Relaxed structures: Pnma Ca2Si(001) on Fm-3m Li2Te(111)

1 cell of Ca2Si(001) on 2 of Li2Te(111), with [010] along [10-1]; the film is strained by +4.6% and −4.7% in the plane and +0.5% along its normal. The learned potential PET-MAD placed the film on the substrate, for up to three pairs of terminations. DFT then relaxed up to 6 Å on each side of the interface, with the rest of the substrate held and the rest of the film rigid, and the same atoms of each slab alone.

The interface (20 Ca, 20 Li, 10 Si and 10 Te atoms), relaxed in r2SCAN+rVV10:
60
Lattice="4.5849 0 0 0 7.9413 0 0 0 53.76" pbc="T T F"
Li 2.299 1.327 7.224
Li 0.007 5.297 7.224
Te 0.005 2.649 7.892
Te 2.297 6.619 7.892
Li 0.007 0.005 8.857
Li 2.3 3.975 8.857
Li 4.584 2.646 10.703
Li 2.292 6.617 10.703
Te 0 0 11.641
Te 2.292 3.971 11.641
Li 2.292 1.324 12.577
Li 0 5.294 12.577
Li 0 0 14.448
Li 2.292 3.971 14.448
Te 2.292 1.324 15.384
Te 0 5.294 15.384
Li 0 2.647 16.32
Li 2.292 6.618 16.32
Li 2.292 1.324 18.192
Li 0 5.294 18.192
Te 0.003 2.693 19.148
Te 2.296 6.569 19.114
Li 0.004 0.007 19.853
Li 2.298 3.947 20.115
Li 0.017 2.761 21.985
Li 2.316 6.455 22.003
Te 0.025 0.072 22.492
Te 2.313 3.848 23.334
Li 2.32 0.962 23.621
Li 0.032 7.308 24.937
Ca 0.031 2.389 25.453
Si 2.324 0.35 26.211
Ca 2.324 5.229 26.277
Ca 0.033 7.501 27.87
Si 0.032 4.395 28.027
Ca 2.325 2.24 28.632
Ca 2.327 6.17 30.044
Si 0.033 0.455 30.62
Ca 0.034 3.578 30.977
Ca 2.327 1.199 32.282
Si 2.326 4.326 32.641
Ca 0.035 6.535 33.211
Ca 0.038 2.562 34.569
Si 2.329 0.357 35.143
Ca 2.328 5.175 35.499
Ca 0.035 7.555 36.808
Si 0.035 4.427 37.163
Ca 2.327 2.219 37.74
Ca 2.325 6.19 39.092
Si 0.033 0.455 39.665
Ca 0.034 3.578 40.023
Ca 2.327 1.199 41.328
Si 2.326 4.326 41.687
Ca 0.039 6.511 42.266
Ca 0.038 2.569 43.609
Si 2.325 0.397 44.283
Ca 2.328 5.291 44.481
Si 0.032 4.385 45.989
Ca 0.032 7.395 45.981
Ca 2.325 2.694 46.583

The strained slab of Pnma Ca2Si(001) alone (20 Ca and 10 Si atoms), relaxed in r2SCAN+rVV10:
30
Lattice="4.5849 0 0 0 7.9413 0 0 0 34.56" pbc="T T F"
Ca 0.047 2.079 6.834
Si 2.34 0.396 7.425
Ca 2.339 5.306 7.443
Ca 0.047 7.428 8.943
Si 0.046 4.369 9.134
Ca 2.34 2.192 9.808
Ca 2.341 6.202 11.192
Si 0.048 0.445 11.745
Ca 0.048 3.569 12.102
Ca 2.341 1.189 13.408
Si 2.341 4.317 13.766
Ca 0.049 6.525 14.337
Ca 0.052 2.552 15.695
Si 2.343 0.348 16.268
Ca 2.343 5.166 16.625
Ca 0.05 7.545 17.933
Si 0.05 4.417 18.288
Ca 2.341 2.209 18.866
Ca 2.339 6.18 20.217
Si 0.048 0.445 20.791
Ca 0.048 3.569 21.148
Ca 2.341 1.189 22.454
Si 2.341 4.317 22.812
Ca 0.053 6.501 23.392
Ca 0.052 2.56 24.734
Si 2.34 0.387 25.409
Ca 2.342 5.281 25.606
Si 0.046 4.375 27.114
Ca 0.046 7.386 27.106
Ca 2.34 2.684 27.708
